Relaxed surfaces of Rb7EuGdCe3S12 (P2)

Miller indices refer to the conventional cell with roughly a = 7.3 Å, b = 12.7 Å, c = 8.0 Å, beta = 107.9°. A slab's termination, or an adsorbate's site, needn't be the most stable one. Unless it was free, the lattice is the bulk crystal's, which may come from another functional.

A (131) slab (12 Ce, 4 Eu, 4 Gd, 28 Rb and 48 S atoms, net moment 56 μB), relaxed in r2SCAN+rVV10 with the first 48 atoms held:
96
Lattice="12.3436 0 0 4.8955 18.4658 0 0 0 25.8511" pbc="T T F"
S 13.827 12.624 11.022
S 8.188 6.853 11.145
S 4.695 16.141 11.087
S 5.249 3.644 11.17
S 10.966 9.847 11.236
Rb 14.366 9.5 11.283
S 8.307 12.315 11.314
Rb 5.746 0.36 11.381
Ce 11.918 0.417 11.442
Gd 2.448 3.457 11.402
Eu 5.321 6.524 11.39
Rb 11.493 6.519 11.385
Ce 8.194 9.592 11.38
Ce 11.067 12.694 11.406
Rb 7.769 15.791 11.427
Rb 13.94 15.785 11.42
S 2.289 0.711 11.511
Rb 8.62 3.581 11.533
Rb 4.896 12.739 11.453
S 11.99 3.215 11.575
S 5.422 9.433 11.626
S 9.204 0.469 11.739
S 2.453 6.26 11.705
S 10.843 15.432 11.756
S 8.081 9.369 14.095
S 11.846 0.388 14.243
S 2.442 3.597 14.218
S 11.292 12.885 14.16
S 5.22 6.591 14.308
Rb 8.62 6.244 14.355
S 2.561 9.059 14.387
Gd 9.045 0.202 14.475
Rb 5.746 3.263 14.457
Eu 11.918 3.268 14.462
Ce 2.448 6.336 14.453
Ce 5.321 9.438 14.478
Rb 11.493 9.483 14.526
Rb 8.194 12.53 14.493
Rb 14.366 12.535 14.499
Rb 4.896 15.57 14.454
Ce 11.067 15.627 14.514
Rb 2.873 0.326 14.606
S 13.782 15.921 14.583
S 11.139 18.425 14.647
S 12.019 6.178 14.698
S 9.051 3.004 14.777
S 5.096 12.176 14.829
S 8.353 15.679 14.812
Rb 2.482 0.545 8.011
S 13.89 10.147 7.992
S 7.039 15.804 8.043
Rb 2.044 6.798 8.145
Rb 7.791 12.698 8.059
S 14.12 15.513 8.05
Rb 8.673 0.562 8.212
S 5.585 1.098 8.168
Rb 11.567 3.606 8.237
S 10.967 6.922 8.16
Rb 4.926 9.755 8.203
S 8.117 3.972 8.272
S 4.322 13.098 8.29
Rb 10.624 15.978 8.252
Ce 13.958 12.792 8.408
Ce 5.408 3.656 8.517
S 5.47 6.451 8.497
Gd 8.294 6.681 8.515
Eu 11.093 9.714 8.45
Ce 4.505 15.86 8.477
S 8.222 9.457 8.565
S 11.194 12.662 8.557
S 11.743 0.125 8.714
S 2.688 3.704 8.655
S 2.206 6.129 17.192
S 5.505 9.671 17.181
S 9.005 0.367 17.347
S 10.98 15.627 17.282
Eu 6.101 0.048 17.422
Ce 8.946 3.091 17.419
S 11.768 3.391 17.39
Ce 11.821 6.176 17.365
Gd 8.166 15.514 17.424
Ce 5.321 12.482 17.457
S 9.12 5.838 17.63
Rb 5.675 6.249 17.643
S 5.437 15.198 17.581
Rb 0.011 0.012 17.673
S 6.279 2.901 17.707
Rb 2.857 2.991 17.74
S 11.652 8.711 17.728
Rb 8.567 9.361 17.746
Rb 11.48 12.381 17.682
Rb 14.366 15.58 17.826
Rb 14.767 9.302 17.915
S 15.109 12.47 17.877
S 8.019 12.751 17.86
S 8.257 18.183 17.907

A (131) slab (12 Ce, 4 Eu, 4 Gd, 28 Rb and 48 S atoms, net moment 58 μB), relaxed in r2SCAN+rVV10 with the first 24 atoms held:
96
Lattice="12.3436 0 0 4.8955 18.4658 0 0 0 28.2546" pbc="T T F"
S 8.081 9.369 14.095
S 11.846 0.388 14.243
S 2.442 3.597 14.218
S 11.292 12.885 14.16
S 5.22 6.591 14.308
Rb 8.62 6.244 14.355
S 2.561 9.059 14.387
Gd 9.045 0.202 14.475
Rb 5.746 3.263 14.457
Eu 11.918 3.268 14.462
Ce 2.448 6.336 14.453
Ce 5.321 9.438 14.478
Rb 11.493 9.483 14.526
Rb 8.194 12.53 14.493
Rb 14.366 12.535 14.499
Rb 4.896 15.57 14.454
Ce 11.067 15.627 14.514
Rb 2.873 0.326 14.606
S 13.782 15.921 14.583
S 11.139 18.425 14.647
S 12.019 6.178 14.698
S 9.051 3.004 14.777
S 5.096 12.176 14.829
S 8.353 15.679 14.812
Rb 2.423 0.5 8.038
S 13.9 10.106 8.007
Rb 7.752 12.659 8.018
S 7.115 15.815 8.041
S 8.017 3.889 8.139
S 14.072 15.51 8.051
Rb 11.547 3.563 8.209
Rb 1.987 6.804 8.175
S 10.979 6.857 8.209
Rb 4.929 9.851 8.199
S 4.347 13.082 8.348
Rb 10.58 15.617 8.299
Rb 8.68 0.413 8.409
S 5.461 6.671 8.544
S 8.247 9.409 8.546
Eu 11.12 9.679 8.504
Ce 13.976 12.764 8.486
Ce 4.523 15.831 8.53
S 2.673 3.631 8.559
Ce 5.341 4.057 8.565
Gd 8.347 6.687 8.585
S 11.185 12.567 8.575
S 11.724 0.132 8.666
S 13.821 12.619 11.13
S 5.301 3.682 11.207
S 8.191 6.788 11.21
S 8.285 12.36 11.238
S 4.656 16.094 11.181
S 2.384 0.709 11.346
Rb 14.381 9.48 11.261
S 10.98 9.841 11.296
Ce 11.941 0.413 11.431
Gd 2.432 3.44 11.38
Rb 8.686 3.562 11.442
Rb 11.534 6.531 11.437
Ce 8.173 9.637 11.385
Ce 11.034 12.691 11.419
Rb 7.739 15.754 11.416
Rb 13.905 15.789 11.375
Rb 5.732 0.347 11.544
S 12.014 3.234 11.541
Eu 5.292 6.623 11.466
Rb 4.911 12.734 11.538
S 2.459 6.241 11.648
S 5.389 9.468 11.617
S 9.145 0.469 11.721
S 10.824 15.465 11.711
S 2.265 6.113 17.155
S 5.543 9.657 17.187
S 9 0.366 17.339
S 10.985 15.635 17.272
Eu 6.103 0.046 17.429
Ce 8.955 3.09 17.413
S 11.765 3.339 17.389
Ce 11.851 6.127 17.442
Gd 8.163 15.505 17.427
S 11.665 8.927 17.491
Ce 5.331 12.462 17.461
S 9.105 5.799 17.61
Rb 5.689 6.234 17.631
S 5.442 15.185 17.582
Rb 0.008 0 17.677
S 6.292 2.891 17.701
Rb 11.492 12.435 17.703
Rb 2.86 2.986 17.768
Rb 14.383 15.565 17.823
S 15.121 12.44 17.887
S 8.033 12.745 17.877
S 8.259 18.178 17.899
Rb 2.46 9.247 18.084
Rb 8.559 9.291 18.138
S 11.78 8.106 19.394

A (10-1) slab (6 Ce, 2 Eu, 2 Gd, 14 Rb and 24 S atoms, net moment 28 μB), relaxed in r2SCAN+rVV10 with the first 24 atoms held:
48
Lattice="8.9934 0 0 0 12.674 0 0 0 25.7555" pbc="T T F"
S 4.447 3.938 11.003
S 4.406 8.79 10.953
S 4.631 0.066 11.129
Rb 1.956 1.983 11.307
Ce 6.453 2.117 11.307
Rb 1.956 6.405 11.307
Rb 6.453 6.397 11.307
Gd 6.453 10.596 11.307
Rb 1.956 10.777 11.307
S 8.275 0.066 11.486
S 8.459 3.938 11.612
S 8.501 8.79 11.661
S 6.474 2.187 14.094
S 6.482 10.555 14.124
S 1.18 6.398 14.321
Rb 3.913 0.011 14.379
Eu 8.41 0.018 14.379
Rb 3.913 4.33 14.379
Ce 8.41 4.265 14.379
S 6.645 6.398 14.438
Rb 3.913 8.455 14.379
Ce 8.41 8.538 14.379
S 1.344 10.555 14.635
S 1.352 2.187 14.665
S 2.64 2.218 7.974
S 6.159 6.401 7.98
S 2.653 10.528 7.977
Rb 8.972 0.025 8.058
Rb 8.932 4.313 8.123
S 2.642 6.406 8.157
Rb 8.927 8.468 8.184
Eu 4.444 0.035 8.358
Ce 4.395 4.251 8.35
Ce 4.42 8.529 8.353
S 6.376 2.21 8.508
S 6.361 10.538 8.466
S 8.412 3.962 17.044
S 8.379 8.796 17.051
S 8.601 0.082 17.268
Ce 1.47 2.095 17.323
Gd 1.501 10.582 17.264
S 3.191 0.083 17.578
Rb 5.914 1.998 17.631
S 3.33 3.86 17.62
Rb 5.853 6.477 17.648
S 3.422 8.859 17.607
Rb 5.918 10.782 17.643
Rb 1.412 6.419 17.834

A (001) slab (6 Ce, 2 Eu, 2 Gd, 14 Rb and 24 S atoms, net moment 28 μB), relaxed in r2SCAN+rVV10 with the first 18 atoms held:
48
Lattice="7.2842 0 0 0 12.674 0 0 0 31.0715" pbc="T T F"
S 3.666 2.119 13.232
S 3.696 10.487 13.222
S 7.187 12.608 13.184
S 0.172 3.883 13.28
S 3.314 6.276 13.262
S 0.108 8.736 13.271
Rb 1.189 1.897 15.536
Rb 4.831 4.219 15.536
Rb 1.189 6.269 15.536
Rb 4.831 8.344 15.536
Rb 1.189 10.691 15.536
Rb 4.831 12.663 15.536
S 5.995 2.119 17.84
S 2.206 3.883 17.792
S 6.348 6.276 17.809
S 2.27 8.736 17.8
S 5.966 10.487 17.849
S 2.475 12.608 17.888
Rb 3.382 11.029 8.218
Rb 0.013 3.999 8.328
Rb 4.1 6.35 8.368
S 4.68 3.834 10.139
S 1.576 6.205 10.103
S 4.646 8.828 10.133
S 1.197 2.09 10.331
S 1.124 10.487 10.312
S 4.92 12.623 10.347
Gd 6.067 2.047 11.746
Rb 6.085 6.31 11.719
Ce 2.383 8.426 11.728
Ce 6.058 10.581 11.714
Ce 2.432 4.111 11.754
Eu 2.416 12.653 11.763
Gd 3.613 2.09 19.307
Ce 7.241 4.154 19.339
Ce 7.223 8.397 19.346
Ce 3.627 10.561 19.311
Eu 7.246 12.634 19.322
Rb 3.585 6.282 19.402
S 1.226 2.079 20.842
S 4.993 3.878 20.816
S 1.294 10.433 20.841
S 4.772 12.649 20.815
S 0.683 6.269 20.888
S 4.978 8.862 20.871
Rb 2.574 7.957 22.649
Rb 2.406 12.582 22.778
Rb 6.136 2.058 22.862
